Relaxed structures from a DFT study of gaseous Ir(OAc); name: (acetato)iridium

They can include metastable forms and fragments. An ion may have rearranged or come apart. Learned potentials proposed many of the starting structures.

The neutral form of Ir(OAc) (2 C, 3 H, 1 Ir and 2 O atoms, triplet), relaxed in ωB97X-D3(BJ):
8
pbc="F F F"
Ir 0.411 -2.066 2.026
O -0.99 -0.576 1.046
C -0.025 -0.285 0.299
C -0.115 0.764 -0.768
O 1.082 -0.907 0.471
H -1.148 1.083 -0.895
H 0.284 0.37 -1.704
H 0.5 1.617 -0.475

The cation of Ir(OAc) (2 C, 3 H, 1 Ir and 2 O atoms, charge +1, doublet), relaxed in ωB97X-D3(BJ):
8
pbc="F F F"
Ir 0.319 -1.925 1.99
O -0.881 -0.623 1.105
C 0.035 -0.28 0.268
C -0.131 0.746 -0.774
O 1.122 -0.939 0.473
H -1.189 0.938 -0.944
H 0.369 0.42 -1.688
H 0.356 1.663 -0.427

The anion of Ir(OAc) (2 C, 3 H, 1 Ir and 2 O atoms, charge -1, doublet), relaxed in ωB97X-D3(BJ):
8
pbc="F F F"
Ir -1.471 -0.478 2.052
O -1.565 0.162 0.183
C -0.551 0.284 -0.619
C 0.821 -0.093 -0.071
O -0.665 0.685 -1.773
H 0.804 -1.124 0.289
H 1.055 0.534 0.791
H 1.573 0.031 -0.852
